Relaxed point defects in PbSi9O20 (I-4)

Each is one defect in a periodic cell, named by the atoms that it adds and removes. Nearby atoms may have rearranged, and its site needn't be the most stable one. Unless it was free, the lattice is the bulk crystal's, which may come from another functional.

One O vacancy (O59Pb3Si27), relaxed in r2SCAN:
89
Lattice="0 11.1624 0 -11.1624 0 0 16.7437 -16.7437 11.1647" pbc="T T T"
Si -8.961 4.427 0.016
Si -2.179 6.754 0.122
Pb 0.256 0.377 0.336
O -7.855 8.066 0.64
O -3.294 3.065 0.718
O -7.957 5.391 0.826
O -5.263 1.253 0.938
O -3.212 5.752 0.876
O -5.85 9.832 0.87
O -1.172 -0.922 1.136
O 1.204 3.639 1.059
O -1.237 7.531 1.167
Si -7.889 6.796 1.64
Si -3.267 4.358 1.689
Si -5.521 -0.072 1.817
Si -1.135 -2.249 2.017
Si 1.083 2.352 1.985
O -6.521 6.918 2.497
O -4.61 4.238 2.585
O -1.924 4.313 2.599
O 1.949 6.82 2.562
O -4.226 -0.355 2.724
O 2.451 1.926 2.662
O -6.797 0.169 2.786
O 0.244 -2.341 2.882
O -0.171 2.376 2.961
O -2.394 -2.245 3.052
Si 1.183 -3.41 3.636
Pb 5.588 -5.55 3.736
Si 3.353 1.018 3.687
Si -1.21 3.405 3.713
Si -3.325 -1.16 3.788
O 2.321 -2.604 4.465
O 2.339 0.054 4.483
O -2.328 2.531 4.469
O 0.303 -4.329 4.618
O -2.39 -0.118 4.602
O -0.324 -6.873 4.709
O 4.135 1.982 4.699
O 4.166 -6.526 4.819
O 6.865 -1.93 4.823
O 6.941 -4.616 4.927
Si 2.307 -1.286 5.402
Si -2.353 1.246 5.463
Si -0.021 -5.559 5.603
Si 4.247 -7.897 5.681
Si 6.815 -3.234 5.774
O 0.926 -1.36 6.244
O 3.621 -1.261 6.336
O -0.982 1.362 6.319
O 7.494 1.301 6.39
O 5.631 -8.008 6.5
O -1.324 -5.229 6.481
O 1.239 -5.853 6.554
O 5.423 -3.188 6.588
O 2.98 -7.856 6.68
O 8.09 -3.243 6.769
Si 6.633 -8.92 7.386
Si 4.403 -2.216 7.387
Pb 11.181 -11.161 7.457
Si 2.185 -6.721 7.529
Si 8.953 -4.388 7.528
O 7.642 -7.979 8.208
O 3.311 -3.114 8.154
O 3.237 -5.752 8.263
O 7.943 -5.363 8.313
O 5.245 -12.446 8.393
O 5.783 -9.861 8.379
O 12.579 -10.197 8.573
O 12.436 -7.507 8.605
O 9.935 -3.636 8.569
O 9.844 -12.106 8.666
Si 7.847 -6.716 9.206
Si 3.325 -4.4 9.163
Si 5.546 -11.156 9.304
Si 9.962 -13.488 9.504
Si 12.424 -8.86 9.484
O 9.29 -6.886 9.943
O 4.641 -4.317 10.046
O 13.109 -4.334 10.03
O 6.88 -11.461 10.173
O 4.311 -10.88 10.296
O 11.022 -8.876 10.293
O 6.647 -6.654 10.258
O 11.322 -13.539 10.368
O 8.642 -13.482 10.463
O 13.691 -8.889 10.485
Si 10.027 -7.824 11.023
Si 12.345 -14.569 11.095
